Relaxed structures from a DFT study of BC adsorbed on Al-terminated Al3Ta(110)

They can include metastable forms and reference structures, such as a clean host or a free molecule. Learned potentials proposed many of the starting structures, and made any amorphous part.

A slab (Al66BCTa18), relaxed in rev-vdW-DF2 with the first 48 atoms held:
86
Lattice="10.8783 0 0 -2.7196 12.8247 0 0 0 22.5" pbc="T T F"
Al 1.36 2.138 6
Al 4.079 2.138 6
Al 6.799 2.138 6
Al 9.518 2.138 6
Al -1.36 6.412 6
Al 1.36 6.412 6
Al 4.079 6.412 6
Al 6.799 6.412 6
Al -1.36 10.687 6
Al 1.36 10.687 6
Al 4.079 10.687 6
Al 6.799 10.687 6
Al 0 0 7.36
Ta 2.72 0 7.36
Al 5.439 0 7.36
Ta 8.159 0 7.36
Ta 0 4.275 7.36
Al 2.72 4.275 7.36
Ta 5.439 4.275 7.36
Al 8.159 4.275 7.36
Al 0 8.55 7.36
Ta 2.72 8.55 7.36
Al 5.439 8.55 7.36
Ta 8.159 8.55 7.36
Al 1.36 2.138 8.72
Al 4.079 2.138 8.72
Al 6.799 2.138 8.72
Al 9.518 2.138 8.72
Al -1.36 6.412 8.72
Al 1.36 6.412 8.72
Al 4.079 6.412 8.72
Al 6.799 6.412 8.72
Al -1.36 10.687 8.72
Al 1.36 10.687 8.72
Al 4.079 10.687 8.72
Al 6.799 10.687 8.72
Ta 0 0 10.079
Al 2.72 0 10.079
Ta 5.439 0 10.079
Al 8.159 0 10.079
Al 0 4.275 10.079
Ta 2.72 4.275 10.079
Al 5.439 4.275 10.079
Ta 8.159 4.275 10.079
Ta 0 8.55 10.079
Al 2.72 8.55 10.079
Ta 5.439 8.55 10.079
Al 8.159 8.55 10.079
Al 1.361 2.134 11.402
Al 9.511 2.132 11.409
Al -1.358 6.415 11.411
Al 1.366 6.421 11.403
Al 6.794 6.409 11.392
Al -1.362 10.685 11.415
Al 1.359 10.687 11.421
Al 4.075 10.684 11.42
Al 6.795 10.682 11.417
Al 4.084 2.142 11.459
Al 6.792 2.138 11.465
Al 4.089 6.397 11.482
Ta 5.459 4.256 12.711
Ta 2.711 0.003 12.797
Ta 8.154 0.001 12.809
Ta 0.009 4.287 12.764
Ta 2.707 8.54 12.809
Ta 8.157 8.547 12.791
Al 2.713 4.267 12.913
Al 8.183 4.261 12.943
Al 5.438 0.02 12.989
Al -0.007 8.553 13.009
Al 8.153 12.822 13.011
Al 5.436 8.501 13.052
Al 1.329 2.154 14.041
Al 1.343 6.409 14.042
Al 6.812 6.387 14.032
Al 9.535 2.151 14.051
Al 9.512 6.402 14.053
Al -1.355 10.695 14.055
Al 1.361 10.676 14.067
Al 4.077 10.676 14.07
Al 6.787 10.686 14.05
Al 3.988 2.11 14.172
Al 6.851 2.176 14.198
Al 4.07 6.387 14.283
C 5.4 3.236 14.971
B 4.935 4.614 15.013

A slab (Al66BCTa18), relaxed in rev-vdW-DF2 with the first 48 atoms held:
86
Lattice="10.8783 0 0 -2.7196 12.8247 0 0 0 22.5" pbc="T T F"
Al 1.36 2.138 6
Al 4.079 2.138 6
Al 6.799 2.138 6
Al 9.518 2.138 6
Al -1.36 6.412 6
Al 1.36 6.412 6
Al 4.079 6.412 6
Al 6.799 6.412 6
Al -1.36 10.687 6
Al 1.36 10.687 6
Al 4.079 10.687 6
Al 6.799 10.687 6
Al 0 0 7.36
Ta 2.72 0 7.36
Al 5.439 0 7.36
Ta 8.159 0 7.36
Ta 0 4.275 7.36
Al 2.72 4.275 7.36
Ta 5.439 4.275 7.36
Al 8.159 4.275 7.36
Al 0 8.55 7.36
Ta 2.72 8.55 7.36
Al 5.439 8.55 7.36
Ta 8.159 8.55 7.36
Al 1.36 2.138 8.72
Al 4.079 2.138 8.72
Al 6.799 2.138 8.72
Al 9.518 2.138 8.72
Al -1.36 6.412 8.72
Al 1.36 6.412 8.72
Al 4.079 6.412 8.72
Al 6.799 6.412 8.72
Al -1.36 10.687 8.72
Al 1.36 10.687 8.72
Al 4.079 10.687 8.72
Al 6.799 10.687 8.72
Ta 0 0 10.079
Al 2.72 0 10.079
Ta 5.439 0 10.079
Al 8.159 0 10.079
Al 0 4.275 10.079
Ta 2.72 4.275 10.079
Al 5.439 4.275 10.079
Ta 8.159 4.275 10.079
Ta 0 8.55 10.079
Al 2.72 8.55 10.079
Ta 5.439 8.55 10.079
Al 8.159 8.55 10.079
Al 1.368 2.149 11.437
Al 4.073 2.15 11.434
Al 6.782 2.108 11.425
Al 9.534 2.106 11.42
Al -1.344 6.445 11.421
Al 1.367 6.398 11.437
Al 4.072 6.401 11.432
Al 6.783 6.443 11.425
Al -1.366 10.682 11.421
Al 1.357 10.686 11.418
Al 4.078 10.694 11.421
Al 6.795 10.687 11.427
Al 8.127 4.275 12.501
Ta 8.156 0.054 12.825
Ta 8.155 8.501 12.825
Ta 2.713 8.555 12.78
Ta -0.008 12.815 12.781
Ta -0.047 4.272 12.911
Ta 5.49 4.278 12.941
Al 0.013 8.573 12.994
Al 5.416 8.583 13.016
Al -2.708 12.793 12.999
Al 2.697 12.801 13.009
Al 2.718 4.274 13.063
Al 1.372 2.1 14.101
Al 4.038 2.098 14.09
Al 6.745 2.095 14.145
Al 1.368 6.444 14.101
Al 4.038 6.455 14.089
Al 6.745 6.461 14.142
Al -1.377 10.67 14.084
Al 1.355 10.686 14.072
Al 4.083 10.7 14.08
Al 6.789 10.695 14.096
Al 9.528 2.14 14.155
C 9.019 4.274 14.248
Al -1.353 6.409 14.163
B 7.517 4.279 14.454

A slab (Al66BCTa18), relaxed in rev-vdW-DF2 with the first 48 atoms held:
86
Lattice="10.8783 0 0 -2.7196 12.8247 0 0 0 22.5" pbc="T T F"
Al 1.36 2.138 6
Al 4.079 2.138 6
Al 6.799 2.138 6
Al 9.518 2.138 6
Al -1.36 6.412 6
Al 1.36 6.412 6
Al 4.079 6.412 6
Al 6.799 6.412 6
Al -1.36 10.687 6
Al 1.36 10.687 6
Al 4.079 10.687 6
Al 6.799 10.687 6
Al 0 0 7.36
Ta 2.72 0 7.36
Al 5.439 0 7.36
Ta 8.159 0 7.36
Ta 0 4.275 7.36
Al 2.72 4.275 7.36
Ta 5.439 4.275 7.36
Al 8.159 4.275 7.36
Al 0 8.55 7.36
Ta 2.72 8.55 7.36
Al 5.439 8.55 7.36
Ta 8.159 8.55 7.36
Al 1.36 2.138 8.72
Al 4.079 2.138 8.72
Al 6.799 2.138 8.72
Al 9.518 2.138 8.72
Al -1.36 6.412 8.72
Al 1.36 6.412 8.72
Al 4.079 6.412 8.72
Al 6.799 6.412 8.72
Al -1.36 10.687 8.72
Al 1.36 10.687 8.72
Al 4.079 10.687 8.72
Al 6.799 10.687 8.72
Ta 0 0 10.079
Al 2.72 0 10.079
Ta 5.439 0 10.079
Al 8.159 0 10.079
Al 0 4.275 10.079
Ta 2.72 4.275 10.079
Al 5.439 4.275 10.079
Ta 8.159 4.275 10.079
Ta 0 8.55 10.079
Al 2.72 8.55 10.079
Ta 5.439 8.55 10.079
Al 8.159 8.55 10.079
Al 1.35 2.127 11.423
Al 4.074 2.136 11.406
Al 9.503 2.147 11.394
Al 6.784 2.15 11.406
Al 1.365 6.397 11.413
Al 4.083 6.416 11.408
Al 6.798 6.418 11.407
Al 9.517 6.406 11.413
Al -1.356 10.684 11.435
Al 1.359 10.691 11.413
Al 4.074 10.688 11.415
Al 6.785 10.686 11.47
Ta 8.068 0.031 12.729
Ta 2.716 0.021 12.829
Ta -0.003 4.235 12.81
Ta 5.433 4.293 12.787
Ta 2.743 8.532 12.785
Ta 8.166 8.525 12.767
Al 8.012 12.777 12.908
Al 5.41 0.004 13.03
Al 2.721 4.285 12.992
Al 8.149 4.274 12.99
Al 0.033 8.484 12.973
Al 5.46 8.566 13.033
Al 6.77 2.144 14.04
Al 9.458 2.119 14.028
Al 4.098 2.179 14.044
Al 4.086 6.414 14.047
Al 6.814 6.419 14.046
Al 1.366 2.119 14.084
Al -1.352 6.401 14.057
Al 1.36 6.4 14.064
Al -1.276 10.471 14.137
Al 1.4 10.647 14.056
Al 4.075 10.721 14.053
Al 6.772 10.73 14.239
B -1.489 12.588 14.566
C 8.261 11.787 14.931
